Relaxed structures: Pnma BiCuS2(001) on Pm-3m CsAu(100)

3 cells of BiCuS2(001) on 4 of CsAu(100), with [100] along [011]; the film is strained by +2.0% and −3.6% in the plane and +0.4% along its normal. The learned potential PET-MAD placed the film on the substrate, for up to three pairs of terminations. DFT then relaxed up to 6 Å on each side of the interface, with the rest of the substrate held and the rest of the film rigid, and the same atoms of each slab alone.

The interface (24 Au, 24 Bi, 24 Cs, 24 Cu and 48 S atoms), relaxed in r2SCAN+rVV10:
144
Lattice="4.2097 4.2097 0 -8.4195 8.4195 0 0 0 67.2" pbc="T T F"
Au 2.094 2.104 7.152
Au -2.116 6.314 7.152
Cs 0.005 4.213 8.859
Cs -4.205 8.423 8.859
Cs -0.001 8.416 8.862
Cs -4.211 12.626 8.862
Au 2.099 6.317 10.932
Au -2.111 10.527 10.932
Au 2.099 2.103 11.033
Au -2.111 6.313 11.033
Cs 0 0 13.056
Cs -4.21 4.21 13.056
Cs 0 4.21 13.056
Cs -4.21 8.419 13.056
Au -2.105 2.105 15.161
Au 2.105 2.105 15.161
Au -6.315 6.315 15.161
Au -2.105 6.315 15.161
Cs 0 0 17.265
Cs -4.21 4.21 17.265
Cs 0 4.21 17.265
Cs -4.21 8.419 17.265
Au -2.105 2.105 19.37
Au 2.105 2.105 19.37
Au -6.315 6.315 19.37
Au -2.105 6.315 19.37
Cs 0 0 21.475
Cs -4.21 4.21 21.475
Cs 0 4.21 21.475
Cs -4.21 8.419 21.475
Au -2.105 2.105 23.58
Au 2.105 2.105 23.58
Au -6.315 6.315 23.58
Au -2.105 6.315 23.58
Cs 0 0 25.685
Cs -4.21 4.21 25.685
Cs 0 4.21 25.685
Cs -4.21 8.419 25.685
Au -2.117 6.375 27.762
Au -6.274 10.513 27.783
Au -2.144 10.45 27.751
Au 2.104 6.266 27.908
Cs -0.053 4.19 29.622
Cs -4.295 8.312 29.821
Cs -4.213 4.286 29.869
Cs -8.298 8.342 29.89
Au 2.09 6.234 30.971
Au -2.219 10.324 31.57
S -2.916 6.803 32.861
S -5.71 9.597 32.881
S -0.077 4.01 33.035
Cu 1.497 5.601 33.337
Cu -1.494 8.463 33.36
Cu -4.059 11.033 33.372
S 3.451 4.617 34.112
S 0.512 7.553 34.114
S -2.196 10.318 34.547
Bi -1.873 5.059 34.648
Bi -4.575 7.931 34.625
Bi 0.965 2.22 34.662
Bi 1.511 5.611 36.604
Bi -1.275 8.443 36.604
Bi -4.075 11.241 36.606
S -0.904 3.184 37.013
S -3.692 5.998 37.066
S -6.507 8.813 37.065
Cu 0.942 2.215 38.149
Cu -1.864 5.021 38.149
Cu -4.671 7.828 38.149
S 2.53 3.822 38.268
S -0.277 6.629 38.268
S -3.083 9.435 38.268
S 0.424 1.717 40.318
S -2.382 4.524 40.318
S -5.189 7.33 40.318
Cu 3.046 4.319 40.436
Cu 0.239 7.125 40.436
Cu -2.567 9.931 40.436
S 1.196 5.277 41.481
S -1.61 8.084 41.481
S -4.417 10.89 41.481
Bi -0.583 3.529 42.006
Bi -3.39 6.336 42.006
Bi -6.196 9.142 42.006
Bi 3.149 4.399 43.8
Bi 0.342 7.206 43.8
Bi -2.464 10.012 43.8
S 1.366 2.657 44.329
S -1.441 5.464 44.329
S -4.247 8.27 44.329
Cu -0.489 3.612 45.37
Cu -3.295 6.418 45.37
Cu -6.102 9.225 45.37
S 2.136 6.212 45.489
S -0.67 9.019 45.489
S -3.477 11.825 45.489
S 0.03 4.112 47.538
S -2.777 6.919 47.538
S -5.583 9.725 47.538
Cu 1.62 5.717 47.658
Cu -1.187 8.523 47.658
Cu -3.993 11.33 47.658
S 3.473 4.764 48.701
S 0.667 7.57 48.701
S -2.14 10.377 48.701
Bi 1.041 2.303 49.226
Bi -1.766 5.11 49.226
Bi -4.572 7.916 49.226
Bi 1.523 5.635 51.021
Bi -1.284 8.442 51.021
Bi -4.09 11.248 51.021
S -0.907 3.173 51.548
S -3.714 5.979 51.548
S -6.52 8.786 51.548
Cu 0.942 2.215 52.591
Cu -1.864 5.021 52.591
Cu -4.671 7.828 52.591
S 2.53 3.822 52.71
S -0.277 6.629 52.71
S -3.083 9.435 52.71
S 0.424 1.717 54.759
S -2.382 4.524 54.759
S -5.189 7.33 54.759
Cu 3.046 4.319 54.878
Cu 0.239 7.125 54.878
Cu -2.567 9.931 54.878
S 1.216 5.3 55.935
S -1.591 8.106 55.935
S -4.397 10.913 55.935
Bi -0.563 3.541 56.405
Bi -3.37 6.348 56.405
Bi -6.176 9.154 56.405
Bi 3.128 4.404 58.408
Bi 0.322 7.211 58.408
Bi -2.485 10.017 58.408
S 1.356 2.632 58.897
S -1.45 5.439 58.897
S -4.257 8.245 58.897
Cu -0.676 3.407 59.409
Cu -3.482 6.213 59.409
Cu -6.289 9.02 59.409
S 2.045 6.129 60.104
S -0.761 8.936 60.104
S -3.568 11.742 60.104

The strained slab of Pnma BiCuS2(001) alone (24 Bi, 24 Cu and 48 S atoms), relaxed in r2SCAN+rVV10:
96
Lattice="4.2097 4.2097 0 -8.4195 8.4195 0 0 0 40.32" pbc="T T F"
S -0.097 3.983 6.574
S -2.904 6.79 6.574
S -5.71 9.596 6.574
Cu 1.401 5.48 7.252
Cu -1.406 8.286 7.252
Cu -4.213 11.093 7.252
S 3.421 4.695 7.776
S 0.615 7.501 7.776
S -2.192 10.308 7.776
Bi 0.992 2.265 8.264
Bi -1.815 5.071 8.264
Bi -4.621 7.878 8.264
Bi 1.512 5.604 10.265
Bi -1.295 8.41 10.265
Bi -4.101 11.217 10.265
S -0.922 3.156 10.715
S -3.728 5.963 10.715
S -6.535 8.769 10.715
Cu 0.91 2.175 11.795
Cu -1.896 4.982 11.795
Cu -4.703 7.788 11.795
S 2.497 3.783 11.915
S -0.309 6.589 11.915
S -3.116 9.396 11.915
S 0.392 1.677 13.964
S -2.415 4.484 13.964
S -5.221 7.29 13.964
Cu 3.013 4.279 14.082
Cu 0.207 7.085 14.082
Cu -2.6 9.892 14.082
S 1.164 5.238 15.127
S -1.642 8.044 15.127
S -4.449 10.851 15.127
Bi -0.615 3.49 15.652
Bi -3.422 6.296 15.652
Bi -6.228 9.103 15.652
Bi 3.117 4.359 17.446
Bi 0.31 7.166 17.446
Bi -2.496 9.973 17.446
S 1.334 2.618 17.975
S -1.473 5.424 17.975
S -4.279 8.231 17.975
Cu -0.521 3.572 19.017
Cu -3.328 6.378 19.017
Cu -6.134 9.185 19.017
S 2.104 6.173 19.135
S -0.703 8.979 19.135
S -3.509 11.786 19.135
S -0.002 4.073 21.184
S -2.809 6.879 21.184
S -5.615 9.686 21.184
Cu 1.588 5.677 21.304
Cu -1.219 8.484 21.304
Cu -4.026 11.29 21.304
S 3.441 4.724 22.347
S 0.635 7.53 22.347
S -2.172 10.337 22.347
Bi 1.008 2.264 22.872
Bi -1.798 5.07 22.872
Bi -4.605 7.877 22.872
Bi 1.49 5.596 24.668
Bi -1.316 8.402 24.668
Bi -4.123 11.209 24.668
S -0.939 3.133 25.194
S -3.746 5.94 25.194
S -6.552 8.746 25.194
Cu 0.91 2.175 26.237
Cu -1.896 4.982 26.237
Cu -4.703 7.788 26.237
S 2.497 3.783 26.357
S -0.309 6.589 26.357
S -3.116 9.396 26.357
S 0.392 1.677 28.406
S -2.415 4.484 28.406
S -5.221 7.29 28.406
Cu 3.013 4.279 28.524
Cu 0.207 7.085 28.524
Cu -2.6 9.892 28.524
S 1.183 5.26 29.581
S -1.623 8.067 29.581
S -4.43 10.873 29.581
Bi -0.596 3.502 30.051
Bi -3.402 6.308 30.051
Bi -6.209 9.114 30.051
Bi 3.096 4.365 32.054
Bi 0.29 7.171 32.054
Bi -2.517 9.978 32.054
S 1.324 2.593 32.543
S -1.482 5.399 32.543
S -4.289 8.206 32.543
Cu -0.708 3.367 33.056
Cu -3.514 6.174 33.056
Cu -6.321 8.98 33.056
S 2.013 6.09 33.75
S -0.793 8.896 33.75
S -3.6 11.703 33.75

The interface (24 Au, 24 Bi, 24 Cs, 24 Cu and 48 S atoms), relaxed in r2SCAN+rVV10:
144
Lattice="4.2097 4.2097 0 -8.4195 8.4195 0 0 0 67.2" pbc="T T F"
Cs -4.191 4.191 6.506
Cs -8.401 8.401 6.506
Au -2.093 2.095 8.377
Au 2.098 2.116 8.376
Au -6.303 6.305 8.377
Au -2.112 6.326 8.376
Cs 0.002 4.21 10.308
Cs -4.208 8.42 10.308
Cs -4.203 4.207 10.497
Cs -8.413 8.416 10.497
Au -2.105 2.105 12.465
Au 2.105 2.105 12.465
Au -6.315 6.315 12.465
Au -2.105 6.315 12.465
Cs 0 0 14.57
Cs -4.21 4.21 14.57
Cs 0 4.21 14.57
Cs -4.21 8.419 14.57
Au -2.105 2.105 16.675
Au 2.105 2.105 16.675
Au -6.315 6.315 16.675
Au -2.105 6.315 16.675
Cs 0 0 18.78
Cs -4.21 4.21 18.78
Cs 0 4.21 18.78
Cs -4.21 8.419 18.78
Au -2.105 2.105 20.885
Au 2.105 2.105 20.885
Au -6.315 6.315 20.885
Au -2.105 6.315 20.885
Cs 0 0 22.989
Cs -4.21 4.21 22.989
Cs 0 4.21 22.989
Cs -4.21 8.419 22.989
Au -2.105 2.105 25.094
Au 2.105 2.105 25.094
Au -6.315 6.315 25.094
Au -2.105 6.315 25.094
Cs -0.008 4.215 27.126
Cs -4.232 8.395 27.12
Cs -8.409 8.416 27.311
Cs 0.008 8.406 27.331
Au 2.106 2.125 29.2
Au -2.114 6.326 29.229
Au 2.122 6.295 29.22
Au -2.163 10.448 29.202
Cs 0.019 4.199 31.13
Cs -4.327 8.372 31.114
S 3.55 4.134 33.454
S 0.784 6.95 33.498
S -2.021 9.779 33.523
Cu 0.835 1.41 34.162
Cu -1.95 4.221 34.251
Cu -4.758 7.036 34.314
S 0.084 3.437 34.749
S -2.709 6.266 34.669
S -5.552 9.082 34.709
Bi 1.881 5.233 35.202
Bi -0.938 8.034 35.213
Bi -3.771 10.873 35.198
Bi 0.966 1.544 37.221
Bi -1.836 4.352 37.231
Bi -4.643 7.162 37.24
S 2.758 3.321 37.63
S -0.049 6.129 37.629
S -2.852 8.938 37.624
Cu 1.774 5.138 38.746
Cu -1.032 7.944 38.746
Cu -3.839 10.751 38.746
S -0.848 2.535 38.865
S -3.655 5.342 38.865
S -6.461 8.148 38.865
S 1.256 4.64 40.914
S -1.551 7.447 40.914
S -4.357 10.253 40.914
Cu -0.332 3.032 41.032
Cu -3.139 5.838 41.032
Cu -5.945 8.645 41.032
S 0.625 1.184 42.077
S -2.182 3.99 42.077
S -4.988 6.797 42.077
Bi 3.055 3.646 42.602
Bi 0.249 6.452 42.602
Bi -2.558 9.259 42.602
Bi -0.229 3.112 44.396
Bi -3.036 5.919 44.396
Bi -5.842 8.725 44.396
S 2.197 5.58 44.925
S -0.609 8.387 44.925
S -3.416 11.193 44.925
Cu 3.149 3.728 45.967
Cu 0.343 6.534 45.967
Cu -2.464 9.341 45.967
S 1.565 2.119 46.085
S -1.242 4.925 46.085
S -4.048 7.732 46.085
S 3.668 4.229 48.134
S 0.862 7.035 48.134
S -1.945 9.842 48.134
Cu 1.048 1.624 48.255
Cu -1.758 4.43 48.255
Cu -4.565 7.237 48.255
S 0.095 3.477 49.297
S -2.711 6.283 49.297
S -5.518 9.09 49.297
Bi 1.872 5.226 49.823
Bi -0.934 8.033 49.823
Bi -3.741 10.839 49.823
Bi 0.951 1.542 51.618
Bi -1.855 4.349 51.618
Bi -4.662 7.155 51.618
S 2.731 3.289 52.145
S -0.076 6.096 52.145
S -2.882 8.902 52.145
Cu 1.774 5.138 53.188
Cu -1.032 7.944 53.188
Cu -3.839 10.751 53.188
S -0.848 2.535 53.307
S -3.655 5.342 53.307
S -6.461 8.148 53.307
S 1.256 4.64 55.356
S -1.551 7.447 55.356
S -4.357 10.253 55.356
Cu -0.332 3.032 55.474
Cu -3.139 5.838 55.474
Cu -5.945 8.645 55.474
S 0.644 1.206 56.531
S -2.162 4.013 56.531
S -4.969 6.819 56.531
Bi 3.075 3.658 57.001
Bi 0.268 6.464 57.001
Bi -2.538 9.271 57.001
Bi -0.25 3.118 59.004
Bi -3.056 5.924 59.004
Bi -5.863 8.73 59.004
S 2.188 5.555 59.493
S -0.618 8.362 59.493
S -3.425 11.168 59.493
Cu 2.962 3.523 60.006
Cu 0.156 6.33 60.006
Cu -2.651 9.136 60.006
S 1.474 2.036 60.7
S -1.333 4.842 60.7
S -4.139 7.649 60.7
